Relaxed crystal structures

KY2Ti2O5S2 (P4/mmm), relaxed in r2SCAN:
{"group": "P4/mmm", "cell": {"a": 3.704, "c": 14.881}, "sites": [["K", "1a", 0, 0, 0], ["Y", "2g", 0, 0, 0.242], ["Ti", "2h", 0.5, 0.5, 0.3788], ["O", "1d", 0.5, 0.5, 0.5], ["O", "4i", 0, 0.5, 0.3329], ["S", "2h", 0.5, 0.5, 0.1496]]}

CaYTi2O6 (Imm2), relaxed in r2SCAN:
{"group": "Imm2", "cell": {"a": 5.454, "b": 7.651, "c": 5.447}, "sites": [["Y", "2a", 0, 0, 0.99], ["Ca", "2b", 0, 0.5, 0.0282], ["Ti", "4d", 0, 0.2513, 0.5142], ["O", "2a", 0, 0, 0.4028], ["O", "2b", 0, 0.5, 0.6058], ["O", "8e", 0.2561, 0.3064, 0.2702]]}

YRh2O6 (P-31m), relaxed in r2SCAN:
{"group": "P-31m", "cell": {"a": 5.132, "c": 4.815}, "sites": [["Y", "1a", 0, 0, 0], ["Rh", "2d", "1/3", "2/3", 0.5], ["O", "6k", 0.3608, 0, 0.2779]]}

YTiO3 (R3c), relaxed in r2SCAN:
{"group": "R3c", "cell": {"a": 5.508, "c": 13.59}, "sites": [["Y", "6a", 0, 0, 0.285], ["Ti", "6a", 0, 0, 0.0077], ["O", "18b", 0.0688, 0.3476, 0.0791]]}

CaYTi2O6 (R3), no spin, relaxed in r2SCAN:
{"group": "R3", "cell": {"a": 5.339, "c": 14.801}, "sites": [["Ca", "3a", 0, 0, 0.362], ["Y", "3a", 0, 0, 0.6343], ["Ti", "3a", 0, 0, 0.1476], ["Ti", "3a", 0, 0, 0.8435], ["O", "9b", 0.3179, 0.0327, 0.2384], ["O", "9b", 0.6822, 0.9488, 0.7522]]}

CaYCo2O6 (Imm2), relaxed in r2SCAN:
{"group": "Imm2", "cell": {"a": 5.145, "b": 7.468, "c": 5.27}, "sites": [["Y", "2a", 0, 0, 0.985], ["Ca", "2b", 0, 0.5, 0.0053], ["Co", "4d", 0, 0.2504, 0.4963], ["O", "2a", 0, 0, 0.4046], ["O", "2b", 0, 0.5, 0.5809], ["O", "8e", 0.2539, 0.3009, 0.2522]]}

SrYCo2O6 (Imm2), relaxed in r2SCAN:
{"group": "Imm2", "cell": {"a": 5.371, "b": 7.414, "c": 5.432}, "sites": [["Y", "2a", 0, 0, 0.988], ["Sr", "2b", 0, 0.5, 0.007], ["Co", "4d", 0, 0.2505, 0.5049], ["O", "2a", 0, 0, 0.4151], ["O", "2b", 0, 0.5, 0.5619], ["O", "8e", 0.2636, 0.2923, 0.2711]]}

CaYRu2O6 (Amm2), relaxed in r2SCAN:
{"group": "Amm2", "cell": {"a": 7.274, "b": 3.179, "c": 9.639}, "sites": [["Y", "2a", 0, 0, 0.251], ["Ca", "2b", 0.5, 0, 0.7567], ["Ru", "4c", 0.2515, 0, 0.005], ["O", "2a", 0, 0, 0.9216], ["O", "2b", 0.5, 0, 0.0796], ["O", "4c", 0.1912, 0, 0.6365], ["O", "4c", 0.2964, 0, 0.3746]]}

CaYCo2O6 (Amm2), relaxed in r2SCAN:
{"group": "Amm2", "cell": {"a": 7.038, "b": 2.991, "c": 9.437}, "sites": [["Y", "2a", 0, 0, 0.248], ["Ca", "2b", 0.5, 0, 0.7483], ["Co", "4c", 0.2537, 0, -0.0029], ["O", "2a", 0, 0, 0.929], ["O", "2b", 0.5, 0, 0.0595], ["O", "4c", 0.2003, 0, 0.6268], ["O", "4c", 0.2921, 0, 0.3706]]}

CaYRh2O6 (Amm2), relaxed in r2SCAN:
{"group": "Amm2", "cell": {"a": 7.262, "b": 3.152, "c": 9.676}, "sites": [["Y", "2a", 0, 0, 0.251], ["Ca", "2b", 0.5, 0, 0.7555], ["Rh", "4c", 0.2525, 0, 0.0032], ["O", "2a", 0, 0, 0.9199], ["O", "2b", 0.5, 0, 0.0803], ["O", "4c", 0.1951, 0, 0.6377], ["O", "4c", 0.294, 0, 0.3717]]}

YRuO3 (Cmcm), relaxed in r2SCAN:
{"group": "Cmcm", "cell": {"a": 3.235, "b": 9.583, "c": 7.215}, "sites": [["Y", "4c", 0, 0.2445, 0.25], ["Ru", "4a", 0, 0, 0], ["O", "4c", 0, 0.9103, 0.25], ["O", "8f", 0, 0.6339, 0.0522]]}

CaYRu2O6 (Imm2), relaxed in r2SCAN:
{"group": "Imm2", "cell": {"a": 5.446, "b": 7.732, "c": 5.497}, "sites": [["Y", "2a", 0, 0, 0.98], ["Ca", "2b", 0, 0.5, 0.0243], ["Ru", "4d", 0, 0.2516, 0.5068], ["O", "2a", 0, 0, 0.3826], ["O", "2b", 0, 0.5, 0.6117], ["O", "8e", 0.2561, 0.3155, 0.2623]]}
